Relaxed structures from a DFT study of these cases:
- interstitial H in RuO2 (P42/mnm)
- a neutral O vacancy in RuO2 (P42/mnm)
- H trapped at a vacancy of O in RuO2 (P42/mnm)
- a neutral Ru vacancy in RuO2 (P42/mnm)
- H trapped at a vacancy of Ru in RuO2 (P42/mnm)
- H migration by the interstitial mechanism in RuO2 (P42/mnm)

They can include metastable forms, forms that only their symmetry keeps from distorting, and reference structures, such as a clean host or a free molecule. Many lattices were held, and may come from another functional. Learned potentials proposed many of the starting structures, and made any amorphous part.

A perfect crystal (RuO2), loosely relaxed in RPBE with the lattice free:
{"group": "P4_2/mnm", "cell": {"a": 4.561, "c": 3.133}, "sites": [["O", "4f", 0.1946, 0.8054, 0.5], ["Ru", "2a", 0, 0, 0]]}

A perfect crystal (RuO2), loosely relaxed in r2SCAN with the lattice free:
{"group": "P4_2/mnm", "cell": {"a": 4.488, "c": 3.114}, "sites": [["O", "4f", 0.1947, 0.8053, 0.5], ["Ru", "2a", 0, 0, 0]]}

A supercell (1 H, 96 O and 48 Ru atoms), relaxed in r2SCAN:
145
Lattice="8.9758 8.9758 0 -8.9758 8.9758 0 0 8.9758 9.3422" pbc="T T T"
Ru 0.004 0.005 0.001
O 1.368 1.371 0
O -1.389 3.112 0.001
O 2.979 3.308 0.001
H 2.337 4.056 0.001
Ru -0.037 4.484 0.001
O 1.394 5.824 0.001
O -3.126 5.86 0.001
O -5.86 7.614 0.001
O -1.376 7.605 0
O 3.12 7.605 0.001
O 7.616 7.617 0
Ru -4.489 8.988 0.001
Ru 0.002 8.966 0
Ru 4.489 8.976 0.001
O -3.11 10.348 0.001
O 1.371 10.341 0
O 5.859 10.346 0
O -1.362 12.095 0.001
O 3.116 12.093 0.001
Ru 0.005 13.468 0.001
Ru 4.485 13.462 0.001
Ru -4.364 13.553 0
O 1.377 14.838 0.001
O -3.043 14.878 0.001
O -3.594 12.602 1.549
O 0.842 3.595 1.567
O -0.882 5.365 1.557
O 3.663 5.393 1.555
Ru -2.254 6.735 1.556
Ru 2.254 6.732 1.563
O -3.619 8.112 1.555
O 0.874 8.089 1.554
O 5.367 8.11 1.561
O -0.868 9.844 1.555
O 3.617 9.85 1.556
O 8.104 9.85 1.561
O -5.364 9.871 1.551
Ru -6.772 11.19 1.605
Ru -2.233 11.217 1.557
Ru 2.242 11.217 1.553
Ru 6.73 11.217 1.561
O 0.875 12.593 1.556
O 5.358 12.588 1.558
O -0.862 14.345 1.56
O 3.614 14.338 1.557
Ru -2.225 15.727 1.57
Ru 2.248 15.713 1.558
O 0.873 17.08 1.559
Ru -0.005 4.495 3.121
O 1.382 5.85 3.114
O -1.376 7.603 3.11
O 3.117 7.614 3.116
Ru -4.486 8.989 3.114
Ru 0.002 8.969 3.111
Ru 4.489 8.98 3.117
O 1.37 10.341 3.106
O 5.86 10.346 3.119
O -3.115 10.353 3.111
O -5.87 12.096 3.124
O -1.362 12.094 3.114
O 3.113 12.093 3.108
O 7.603 12.098 3.117
Ru -4.484 13.458 3.116
Ru 0.003 13.469 3.114
Ru 4.487 13.462 3.114
O -3.114 14.832 3.116
O 1.376 14.836 3.114
O 5.853 14.835 3.111
O -1.369 16.587 3.129
O 3.119 16.59 3.114
Ru -0.004 17.946 3.122
O 1.367 19.299 3.136
O -0.876 5.369 4.675
O -3.617 8.103 4.669
O 0.873 8.093 4.666
O -0.873 9.848 4.664
O -5.359 9.857 4.675
O 3.617 9.857 4.669
Ru -2.239 11.222 4.669
Ru 2.239 11.218 4.659
O -3.614 12.586 4.673
O 0.87 12.591 4.668
O 5.361 12.586 4.67
O -5.356 14.338 4.672
O -0.876 14.345 4.669
O 3.619 14.338 4.671
Ru -6.725 15.707 4.673
Ru -2.25 15.708 4.677
Ru 2.251 15.707 4.671
Ru 6.725 15.708 4.667
O -3.618 17.08 4.675
O 0.873 17.069 4.677
O -0.873 18.825 4.679
Ru -2.24 20.198 4.675
Ru 2.24 20.195 4.684
O 0.87 21.567 4.675
O -1.369 7.611 6.214
Ru -0.004 8.969 6.221
O -3.115 10.346 6.225
O 1.367 10.323 6.207
O -5.862 12.094 6.236
O -1.373 12.097 6.227
O 3.106 12.096 6.22
Ru -4.488 13.462 6.229
Ru -0.005 13.471 6.223
Ru 4.491 13.458 6.228
O -7.599 14.836 6.23
O -3.123 14.835 6.232
O 1.381 14.826 6.23
O 5.862 14.831 6.228
O -5.857 16.59 6.23
O -1.376 16.58 6.233
O 3.117 16.59 6.227
Ru 0.002 17.945 6.232
Ru -4.486 17.965 6.231
Ru 4.489 17.956 6.226
O -3.115 19.329 6.233
O 1.37 19.317 6.237
O -1.362 21.07 6.229
Ru 0.003 22.445 6.229
Ru 2.204 11.19 7.738
O -0.872 9.849 7.782
Ru -2.246 11.217 7.782
O -3.617 12.588 7.786
O 0.841 12.571 7.776
O -5.361 14.338 7.786
O -0.883 14.341 7.786
O 3.663 14.369 7.788
Ru -6.728 15.713 7.786
Ru -2.254 15.711 7.787
Ru 2.254 15.708 7.78
Ru 6.75 15.726 7.773
O -8.103 17.08 7.784
O -3.619 17.088 7.789
O 0.875 17.066 7.789
O 5.367 17.085 7.782
O -5.364 18.847 7.793
O -0.868 18.82 7.788
O 3.617 18.825 7.787
Ru -2.233 20.193 7.787
Ru 2.242 20.193 7.79
O -3.594 21.578 7.794
O 0.875 21.569 7.787
O -0.862 23.321 7.784

A supercell (95 O and 48 Ru atoms), relaxed in r2SCAN:
143
Lattice="8.9758 8.9758 0 -8.9758 8.9758 0 0 8.9758 9.3422" pbc="T T T"
O -1.382 3.122 0
Ru -4.486 4.491 0
Ru -0.008 4.485 0
Ru 4.499 4.5 0
O -3.116 5.862 0
O 1.364 5.858 0
O 5.865 5.866 0
O -5.854 7.595 0
O -1.367 7.608 0
O 3.113 7.605 0
O 7.581 7.58 0
Ru 8.929 8.931 0
Ru -4.491 8.969 0
Ru 0.003 8.979 0
Ru 4.486 8.974 0
O -3.12 10.343 0
O 5.86 10.343 0
O 1.374 10.351 0
O -5.856 12.094 0
O -1.37 12.089 0
O 3.118 12.094 0
Ru -0.002 13.463 0
O 1.365 14.838 0
O 0.868 3.593 1.544
O 3.616 5.364 1.548
O -5.384 9.843 1.545
O 8.121 9.864 1.538
Ru -6.715 11.235 1.537
O -3.61 12.593 1.548
O 0.888 17.1 1.539
O -0.878 5.359 1.556
Ru -2.241 6.735 1.557
Ru 2.238 6.732 1.556
O -3.616 8.099 1.556
O 0.875 8.108 1.558
O 5.36 8.105 1.561
O -0.869 9.849 1.557
O 3.613 9.848 1.558
Ru -2.244 11.214 1.556
Ru 2.248 11.224 1.559
Ru 6.727 11.221 1.559
O 0.873 12.591 1.558
O 5.356 12.592 1.558
O -0.873 14.335 1.561
O 3.613 14.332 1.558
Ru -2.243 15.71 1.571
Ru 2.243 15.705 1.559
Ru -0.006 4.479 3.109
O 1.366 5.853 3.109
O -1.366 7.608 3.113
O 3.114 7.604 3.114
Ru -4.497 8.97 3.109
Ru 0.005 8.981 3.118
Ru 4.483 8.974 3.117
O -3.124 10.343 3.109
O 5.855 10.343 3.115
O 1.377 10.355 3.119
O -5.849 12.103 3.12
O -1.372 12.089 3.114
O 3.119 12.095 3.117
O 7.599 12.089 3.115
Ru -4.491 13.461 3.101
Ru -0.004 13.46 3.117
Ru 4.489 13.466 3.122
O -3.123 14.83 3.123
O 1.364 14.833 3.114
O 5.86 14.838 3.114
O -1.362 16.59 3.111
O 3.113 16.575 3.115
Ru 0.01 17.963 3.114
O 1.374 19.327 3.101
O -0.873 5.361 4.67
Ru -2.24 6.735 4.67
Ru 2.239 6.727 4.67
O -3.614 8.103 4.67
O 0.877 8.104 4.672
O 3.61 9.845 4.675
O -0.873 9.853 4.673
Ru -6.73 11.221 4.66
Ru -2.25 11.215 4.669
Ru 2.245 11.223 4.683
Ru 6.726 11.216 4.673
O -3.614 12.587 4.668
O 0.869 12.588 4.676
O 5.362 12.587 4.675
O -5.366 14.337 4.668
O -0.874 14.337 4.673
O 3.609 14.338 4.675
Ru -2.241 15.711 4.673
Ru 2.238 15.703 4.673
O -3.614 17.08 4.673
O 0.877 17.08 4.67
O -0.873 18.829 4.67
O 3.611 18.82 4.667
O 0.869 21.563 4.667
O -1.361 7.614 6.232
Ru 0.011 8.987 6.228
O -3.121 10.343 6.228
O 1.374 10.352 6.242
O -5.857 12.094 6.226
O -1.377 12.089 6.227
O 3.127 12.103 6.222
Ru -4.487 13.465 6.22
Ru -0.007 13.455 6.233
Ru 4.485 13.462 6.242
O -7.611 14.833 6.228
O -3.116 14.838 6.229
O 1.366 14.829 6.233
O 5.853 14.83 6.22
O -5.862 16.575 6.227
O -1.367 16.584 6.229
O 3.114 16.579 6.228
Ru -4.497 17.947 6.233
Ru 4.483 17.949 6.225
Ru 0.005 17.957 6.224
O -3.124 19.32 6.234
O 1.377 19.331 6.223
O -1.371 21.065 6.228
Ru -0.003 22.435 6.225
O -0.855 9.864 7.803
Ru -2.248 11.22 7.783
Ru 2.261 11.236 7.805
O -3.619 12.592 7.784
O 0.868 12.57 7.798
O -5.362 14.332 7.784
O -0.878 14.335 7.786
O 3.616 14.341 7.794
Ru -6.732 15.705 7.784
Ru -2.241 15.711 7.786
Ru 2.238 15.708 7.786
Ru 6.733 15.709 7.772
O -8.087 17.1 7.803
O -3.617 17.075 7.786
O 0.874 17.084 7.785
O 5.36 17.08 7.782
O -5.384 18.819 7.798
O -0.869 18.825 7.785
O 3.613 18.824 7.785
Ru -2.244 20.19 7.786
Ru 2.248 20.2 7.784
O -3.61 21.569 7.794
O 0.873 21.567 7.785
O -0.873 23.311 7.781

A supercell (1 H, 95 O and 48 Ru atoms), relaxed in r2SCAN:
144
Lattice="8.9758 8.9758 0 -8.9758 8.9758 0 0 8.9758 9.3422" pbc="T T T"
Ru 0 0 -0.001
H 1.386 1.388 0
Ru -4.489 4.487 -0.001
Ru -0.012 4.487 0
Ru 4.514 4.513 0
O -3.119 5.859 -0.001
O 1.364 5.856 -0.001
O 5.874 5.875 0
O -5.854 7.594 -0.001
O -1.368 7.606 -0.001
O 3.115 7.605 -0.001
O 7.61 7.609 0
Ru 0.004 8.978 -0.001
Ru 4.485 8.974 -0.001
O 1.373 10.35 0
O 5.859 10.341 -0.001
O -5.836 12.113 0
O -1.369 12.089 -0.001
O 3.116 12.091 -0.001
Ru -0.002 13.462 -0.001
O 1.364 14.836 -0.001
O 0.864 3.6 1.54
O -5.375 9.838 1.539
O 8.115 9.862 1.547
Ru -6.726 11.223 1.492
O 0.887 17.092 1.548
O -0.881 5.36 1.559
O 3.621 5.37 1.551
Ru -2.243 6.732 1.557
Ru 2.24 6.73 1.555
O -3.613 8.096 1.559
O 0.876 8.106 1.558
O 5.363 8.106 1.56
O -0.87 9.849 1.558
O 3.612 9.848 1.558
Ru -2.244 11.215 1.555
Ru 2.245 11.222 1.563
Ru 6.728 11.217 1.558
O -3.604 12.596 1.551
O 0.872 12.589 1.558
O 5.356 12.588 1.557
O -0.872 14.338 1.56
O 3.611 14.33 1.557
Ru -2.232 15.721 1.564
Ru 2.241 15.704 1.558
Ru -0.003 4.479 3.105
O 1.367 5.854 3.108
O -1.367 7.607 3.113
O 3.114 7.603 3.114
Ru -4.495 8.972 3.106
Ru 0.005 8.979 3.117
Ru 4.482 8.974 3.117
O -3.122 10.344 3.108
O 5.854 10.343 3.116
O 1.375 10.351 3.125
O -5.865 12.084 3.088
O -1.371 12.088 3.114
O 3.117 12.092 3.125
O 7.598 12.09 3.115
Ru -4.492 13.458 3.103
Ru -0.003 13.459 3.117
Ru 4.486 13.462 3.119
O -3.118 14.834 3.114
O 1.365 14.831 3.116
O 5.857 14.833 3.114
O -1.363 16.587 3.118
O 3.115 16.572 3.115
Ru 0.01 17.961 3.11
O 1.376 19.327 3.083
Ru -6.732 11.219 4.647
O -0.873 5.357 4.666
Ru -2.242 6.733 4.667
Ru 2.24 6.726 4.669
O -3.616 8.103 4.667
O 0.879 8.106 4.673
O 3.609 9.845 4.678
O -0.87 9.853 4.673
Ru -2.248 11.214 4.668
Ru 2.244 11.22 4.694
Ru 6.727 11.215 4.672
O -8.106 12.586 4.663
O -3.619 12.585 4.664
O 0.87 12.587 4.677
O 5.357 12.585 4.678
O -5.367 14.33 4.663
O -0.874 14.334 4.675
O 3.609 14.331 4.677
Ru -2.243 15.709 4.674
Ru 2.239 15.703 4.672
O -3.617 17.079 4.675
O 0.878 17.082 4.668
O -0.871 18.829 4.668
O 3.61 18.82 4.663
O -1.362 7.612 6.224
Ru 0.011 8.986 6.232
O -3.121 10.342 6.225
O -5.859 12.091 6.217
O -1.378 12.09 6.226
Ru -4.49 13.461 6.221
Ru -0.004 13.456 6.235
Ru 4.484 13.459 6.238
O -7.61 14.83 6.225
O -3.12 14.833 6.227
O 1.367 14.83 6.232
O 5.858 14.835 6.228
O -5.861 16.572 6.226
O -1.367 16.583 6.228
O 3.115 16.579 6.227
Ru -4.496 17.948 6.235
Ru 4.483 17.949 6.224
Ru 0.004 17.955 6.224
O -3.123 19.32 6.233
O 1.375 19.327 6.216
O -1.371 21.064 6.226
Ru -0.002 22.434 6.224
O 1.376 10.352 6.258
O 3.11 12.086 6.253
O -0.86 9.862 7.794
Ru -2.248 11.217 7.782
Ru 2.25 11.226 7.85
O -3.62 12.588 7.784
O 0.864 12.578 7.801
O -5.365 14.33 7.784
O -0.881 14.336 7.782
O 3.62 14.346 7.79
Ru -6.734 15.703 7.782
Ru -2.243 15.709 7.784
Ru 2.24 15.706 7.786
Ru 6.745 15.721 7.779
O -8.088 17.091 7.794
O -3.614 17.072 7.781
O 0.875 17.082 7.783
O 5.363 17.081 7.781
O -5.376 18.815 7.802
O -0.87 18.825 7.783
O 3.612 18.823 7.783
Ru -2.244 20.191 7.785
Ru 2.245 20.197 7.779
O -3.604 21.573 7.79
O 0.873 21.565 7.783
O -0.871 23.314 7.781
O -1.38 12.095 9.341
Ru -4.488 17.94 9.341
O -3.119 19.316 9.341

A supercell (96 O and 47 Ru atoms), relaxed in r2SCAN:
143
Lattice="8.9758 8.9758 0 -8.9758 8.9758 0 0 8.9758 9.3422" pbc="T T T"
O 1.464 1.465 0
O -1.366 3.117 0
O 3.123 3.123 0
Ru -4.488 4.487 0
Ru 0.003 4.499 0.001
Ru 4.487 4.487 0
O -3.122 5.856 0
O 1.367 5.864 0
O 5.851 5.852 0
O 7.509 7.509 0
O -5.858 7.61 0
O -1.37 7.606 0
O 3.112 7.607 0
Ru -4.477 8.98 0
Ru -0.001 8.975 0
Ru 4.475 8.972 0
O -3.114 10.344 0
O 1.368 10.345 0
O 5.857 10.341 0
O -1.368 12.088 0
O 3.12 12.095 0
Ru -0.005 13.452 0
O 1.365 14.834 0
Ru -6.737 11.215 1.541
Ru -2.24 15.712 1.541
O 0.867 3.63 1.562
O -0.871 5.37 1.555
O 3.61 5.363 1.557
Ru -2.243 6.733 1.561
Ru 2.237 6.737 1.561
O -3.606 8.107 1.554
O 0.869 8.108 1.57
O 5.346 8.108 1.562
O -5.347 9.844 1.562
O -0.87 9.844 1.57
O 3.605 9.845 1.554
Ru -2.238 11.214 1.561
Ru 2.241 11.219 1.56
Ru 6.742 11.209 1.56
O -3.612 12.587 1.557
O 0.869 12.582 1.554
O 5.37 12.582 1.567
O -0.869 14.322 1.562
O 3.606 14.344 1.566
Ru 2.233 15.718 1.56
O 8.023 9.925 1.749
O 0.95 16.999 1.747
Ru -0.001 17.951 3.018
Ru -0.002 4.501 3.117
O 1.366 5.867 3.127
O -1.372 7.603 3.125
O 3.109 7.608 3.127
Ru -4.475 8.975 3.117
Ru 0 8.976 3.139
Ru 4.474 8.977 3.116
O -3.11 10.343 3.127
O 1.371 10.349 3.125
O 5.814 10.372 3.126
O -5.846 12.106 3.098
O -1.367 12.084 3.127
O 3.111 12.087 3.125
O 7.58 12.136 3.126
Ru -4.489 13.463 3.109
Ru 0.001 13.45 3.116
Ru 4.488 13.463 3.12
O -3.132 14.82 3.098
O 1.395 14.791 3.125
O 5.864 14.841 3.125
O -1.38 16.571 3.088
O 3.16 16.556 3.125
O 1.378 19.331 3.088
O 0.862 17.09 4.636
O -0.864 18.812 4.637
O 0.863 8.115 4.705
O -5.366 9.848 4.662
O -0.863 9.837 4.706
O 3.61 9.848 4.681
Ru -6.733 11.219 4.654
Ru -2.249 11.225 4.685
Ru 2.243 11.219 4.689
Ru 6.726 11.224 4.657
O -8.104 12.587 4.662
O -3.617 12.592 4.661
O 0.872 12.587 4.681
O 5.359 12.592 4.682
O -5.36 14.334 4.661
O -0.873 14.34 4.662
O 3.616 14.335 4.682
O 8.102 14.34 4.681
Ru -6.727 15.703 4.685
Ru -2.245 15.708 4.654
Ru 2.248 15.702 4.657
Ru 6.731 15.708 4.689
O -3.611 17.079 4.661
O 5.365 17.079 4.681
O -3.161 10.371 6.217
O -5.865 12.087 6.218
O -1.396 12.136 6.217
O 3.13 12.106 6.245
Ru -4.489 13.463 6.223
Ru -0.002 13.477 6.227
Ru 4.487 13.463 6.234
O -7.581 14.791 6.217
O -3.112 14.84 6.217
O 1.366 14.843 6.215
O 5.844 14.821 6.245
O -5.815 16.555 6.217
O -1.373 16.578 6.218
O 3.109 16.584 6.216
Ru -4.475 17.95 6.226
Ru -0.001 17.951 6.203
Ru 4.474 17.953 6.226
O -3.11 19.319 6.216
O 1.37 19.324 6.218
O -1.367 21.06 6.215
Ru 0 22.426 6.226
O -1.38 7.596 6.255
Ru 0 8.976 6.324
O 1.379 10.356 6.254
O -0.95 9.928 7.595
O -8.024 17 7.594
Ru -2.234 11.209 7.783
Ru 2.238 11.215 7.802
O -3.606 12.582 7.776
O 0.867 12.605 7.781
O -5.371 14.345 7.776
O -0.871 14.345 7.789
O 3.611 14.339 7.786
Ru -6.743 15.717 7.783
Ru -2.243 15.709 7.782
Ru 2.237 15.713 7.782
Ru 6.735 15.712 7.802
O -3.606 17.082 7.788
O 0.868 17.083 7.772
O 5.345 17.083 7.781
O -5.347 18.82 7.781
O -0.87 18.819 7.772
O 3.604 18.821 7.788
Ru -2.238 20.189 7.782
Ru 2.241 20.194 7.782
O -3.612 21.563 7.786
O 0.869 21.558 7.788
O -0.869 23.298 7.78

A supercell (1 H, 96 O and 47 Ru atoms), relaxed in r2SCAN:
144
Lattice="8.9758 8.9758 0 -8.9758 8.9758 0 0 8.9758 9.3422" pbc="T T T"
O 1.46 1.464 0
O -1.364 3.118 0
O 3.121 3.122 0
Ru 0.004 4.501 0.001
Ru 4.493 4.495 0
O -3.127 5.854 0
O 1.369 5.865 0
O 5.858 5.859 0
O -5.858 7.612 0
O -1.372 7.606 0
O 3.117 7.607 0
H 8.129 8.401 0
Ru -4.476 8.984 0
Ru -0.003 8.975 0
Ru 4.48 8.973 0
O -3.113 10.349 0
O 1.366 10.346 0
O 5.858 10.344 0
O -1.369 12.096 0
O 3.116 12.094 0
Ru -0.005 13.461 0
Ru 4.482 13.461 0
O 1.368 14.837 0
O -1.379 16.562 0
Ru -6.74 11.213 1.542
O 0.868 3.629 1.56
O -0.872 5.369 1.553
O 3.615 5.368 1.556
Ru -2.247 6.731 1.554
Ru 2.241 6.74 1.56
O -3.607 8.109 1.553
O 0.87 8.109 1.567
O 5.357 8.099 1.561
O -5.35 9.845 1.56
O -0.87 9.848 1.567
O 3.608 9.846 1.554
Ru -2.238 11.22 1.56
Ru 2.238 11.218 1.56
Ru 6.741 11.213 1.56
O -3.609 12.594 1.556
O 0.868 12.588 1.554
O 5.366 12.579 1.566
O -0.879 14.335 1.563
O 3.6 14.343 1.568
Ru -2.256 15.697 1.578
Ru 2.235 15.719 1.559
O 8.019 9.908 1.73
O 0.941 16.994 1.75
Ru -0.011 17.94 3.031
Ru 0.001 4.502 3.114
O 1.37 5.869 3.125
O -1.371 7.605 3.111
O 3.113 7.61 3.125
Ru -4.475 8.979 3.114
Ru -0.002 8.976 3.133
Ru 4.479 8.981 3.116
O -3.11 10.349 3.124
O 1.369 10.35 3.125
O 5.819 10.373 3.126
O -5.847 12.106 3.096
O -1.367 12.091 3.126
O 3.105 12.084 3.127
O 7.585 12.131 3.122
Ru -4.489 13.465 3.108
Ru 0.002 13.458 3.117
Ru 4.481 13.458 3.117
O -3.124 14.832 3.113
O 1.396 14.794 3.128
O 5.854 14.833 3.112
O -1.395 16.558 3.12
O 3.159 16.559 3.125
O 1.37 19.325 3.088
O 0.859 17.087 4.645
O -0.867 18.809 4.643
O -0.872 5.365 4.673
Ru -2.25 6.729 4.663
O -3.611 8.107 4.673
O 0.859 8.113 4.697
O -5.367 9.848 4.659
O -0.867 9.834 4.699
O 3.609 9.849 4.683
Ru -6.738 11.215 4.65
Ru -2.246 11.227 4.684
Ru 2.238 11.216 4.692
Ru 6.729 11.226 4.658
O -8.105 12.587 4.659
O -3.617 12.595 4.662
O 0.871 12.588 4.683
O 5.359 12.595 4.68
O -5.358 14.335 4.66
O -0.873 14.341 4.67
O 3.619 14.335 4.682
Ru -6.725 15.707 4.683
Ru -2.25 15.705 4.679
Ru 2.251 15.706 4.659
O -3.611 17.084 4.669
O -1.395 7.582 6.222
O -3.157 10.372 6.215
O -5.87 12.083 6.214
O -1.391 12.131 6.22
O 3.128 12.107 6.246
Ru -4.495 13.458 6.225
Ru 0.001 13.478 6.229
Ru 4.488 13.465 6.234
O -7.58 14.795 6.214
O -3.122 14.833 6.23
O 1.37 14.844 6.218
O 5.853 14.831 6.229
O -5.817 16.56 6.217
O -1.371 16.581 6.23
O 3.114 16.585 6.218
Ru -4.475 17.956 6.228
Ru -0.001 17.951 6.209
Ru 4.48 17.955 6.226
O -3.11 19.325 6.218
O 1.37 19.325 6.217
O -1.367 21.065 6.216
Ru 0.003 22.433 6.225
Ru -0.011 8.965 6.311
O 1.369 10.351 6.255
O -0.958 9.908 7.612
O -8.034 16.994 7.593
Ru -2.235 11.213 7.782
Ru 2.235 11.214 7.801
O -3.61 12.579 7.776
O 0.868 12.606 7.783
O -5.377 14.343 7.774
O -0.872 14.345 7.789
O 3.615 14.343 7.787
Ru -6.741 15.72 7.783
Ru -2.247 15.707 7.787
Ru 2.241 15.715 7.782
Ru 6.72 15.696 7.764
O -3.607 17.085 7.789
O 0.871 17.084 7.775
O 5.357 17.074 7.782
O -5.35 18.822 7.782
O -0.87 18.823 7.774
O 3.608 18.822 7.788
Ru -2.237 20.195 7.782
Ru 2.238 20.193 7.781
O -3.609 21.569 7.786
O 0.868 21.563 7.788
O -0.878 23.311 7.779
